Relaxed surfaces of Pr2Ni5B4 (C2/m)

Miller indices refer to the conventional cell with roughly a = 9.8 Å, b = 5.1 Å, c = 6.8 Å, beta = 125.6°. A slab's termination, or an adsorbate's site, needn't be the most stable one. Unless it was free, the lattice is the bulk crystal's, which may come from another functional.

A (001) slab with N added as an adsorbate (16 B, 1 N, 20 Ni and 8 Pr atoms), relaxed in RPBE with the first 33 atoms held:
45
Lattice="5.5802 0 0 -0.7651 9.1811 0 0 0 26.74" pbc="T T F"
Ni -0.699 9.154 6.696
Pr -0.238 3.042 7.441
Pr 2.129 7.678 7.404
B 4.847 0.384 8.434
B 1.693 4.965 8.425
B 0.199 5.725 8.515
B 3.362 1.19 8.551
Ni 4.858 7.649 8.645
Ni 1.285 0.835 8.667
Ni 2.49 3.117 8.679
Ni 3.664 5.363 8.655
Ni 4.696 1.921 10.046
Ni 0.316 4.226 10.043
Ni 1.517 6.51 10.018
Ni 2.74 8.823 10.022
B 2.622 1.56 10.102
B 5.027 6.132 10.067
B 1.116 2.349 10.246
B 3.513 6.932 10.2
Pr 3.035 4.273 11.305
Pr -0.132 8.838 11.291
Ni 0.362 2.73 12.136
Ni 2.795 7.321 12.104
Pr 3.289 1.213 12.949
Pr 0.122 5.778 12.935
B 5.224 3.119 14.04
B 2.041 7.702 13.994
B 0.534 8.491 14.137
Ni 0.416 1.228 14.218
Ni 1.639 3.541 14.222
B 3.71 3.919 14.173
Ni 2.841 5.825 14.197
Ni 4.041 8.13 14.194
Ni 3.903 2.353 15.535
Ni 5.078 4.735 15.501
Ni 0.626 6.941 15.539
Ni 2.647 0.034 15.571
B -0.188 8.858 15.689
B 4.671 0.465 15.811
B 3.075 4.257 15.818
B 1.288 5.192 16.207
Pr 1.06 2.35 16.88
Pr 3.395 7.028 16.86
N 2.323 4.653 17.045
Ni 3.884 0.889 17.545

A (001) slab with N added as an adsorbate (16 B, 1 N, 20 Ni and 8 Pr atoms), relaxed in RPBE with the first 33 atoms held:
45
Lattice="5.5802 0 0 -0.7651 9.1811 0 0 0 26.74" pbc="T T F"
Ni -0.699 9.154 6.696
Pr -0.238 3.042 7.441
Pr 2.129 7.678 7.404
B 4.847 0.384 8.434
B 1.693 4.965 8.425
B 0.199 5.725 8.515
B 3.362 1.19 8.551
Ni 4.858 7.649 8.645
Ni 1.285 0.835 8.667
Ni 2.49 3.117 8.679
Ni 3.664 5.363 8.655
Ni 4.696 1.921 10.046
Ni 0.316 4.226 10.043
Ni 1.517 6.51 10.018
Ni 2.74 8.823 10.022
B 2.622 1.56 10.102
B 5.027 6.132 10.067
B 1.116 2.349 10.246
B 3.513 6.932 10.2
Pr 3.035 4.273 11.305
Pr -0.132 8.838 11.291
Ni 0.362 2.73 12.136
Ni 2.795 7.321 12.104
Pr 3.289 1.213 12.949
Pr 0.122 5.778 12.935
B 5.224 3.119 14.04
B 2.041 7.702 13.994
B 0.534 8.491 14.137
Ni 0.416 1.228 14.218
Ni 1.639 3.541 14.222
B 3.71 3.919 14.173
Ni 2.841 5.825 14.197
Ni 4.041 8.13 14.194
Ni 2.679 0.056 15.564
Ni 3.847 2.352 15.587
Ni 5.045 4.573 15.584
Ni 0.797 7.016 15.564
B 2.933 4.313 15.72
B -0.172 8.872 15.681
B 4.671 0.453 15.817
B 1.517 5.087 16.166
Pr 1.032 2.273 16.872
N 0.44 5.638 16.922
Pr 3.777 6.904 16.899
Ni 3.896 0.844 17.564

A (001) slab (16 B, 20 Ni and 8 Pr atoms), relaxed in RPBE with the first 33 atoms held:
44
Lattice="5.5802 0 0 -0.7651 9.1811 0 0 0 26.74" pbc="T T F"
Ni -0.699 9.154 6.696
Pr -0.238 3.042 7.441
Pr 2.129 7.678 7.404
B 4.847 0.384 8.434
B 1.693 4.965 8.425
B 0.199 5.725 8.515
B 3.362 1.19 8.551
Ni 4.858 7.649 8.645
Ni 1.285 0.835 8.667
Ni 2.49 3.117 8.679
Ni 3.664 5.363 8.655
Ni 4.696 1.921 10.046
Ni 0.316 4.226 10.043
Ni 1.517 6.51 10.018
Ni 2.74 8.823 10.022
B 2.622 1.56 10.102
B 5.027 6.132 10.067
B 1.116 2.349 10.246
B 3.513 6.932 10.2
Pr 3.035 4.273 11.305
Pr -0.132 8.838 11.291
Ni 0.362 2.73 12.136
Ni 2.795 7.321 12.104
Pr 3.289 1.213 12.949
Pr 0.122 5.778 12.935
B 5.224 3.119 14.04
B 2.041 7.702 13.994
B 0.534 8.491 14.137
Ni 0.416 1.228 14.218
Ni 1.639 3.541 14.222
B 3.71 3.919 14.173
Ni 2.841 5.825 14.197
Ni 4.041 8.13 14.194
Ni 2.638 0.03 15.573
Ni 3.881 2.403 15.596
Ni 5.075 4.69 15.584
Ni 0.665 6.933 15.56
B 2.961 4.328 15.728
B -0.206 8.86 15.69
B 4.655 0.485 15.806
B 1.465 5.087 15.81
Pr 1.029 2.373 16.837
Pr 3.396 7.006 16.798
Ni 3.846 0.898 17.541
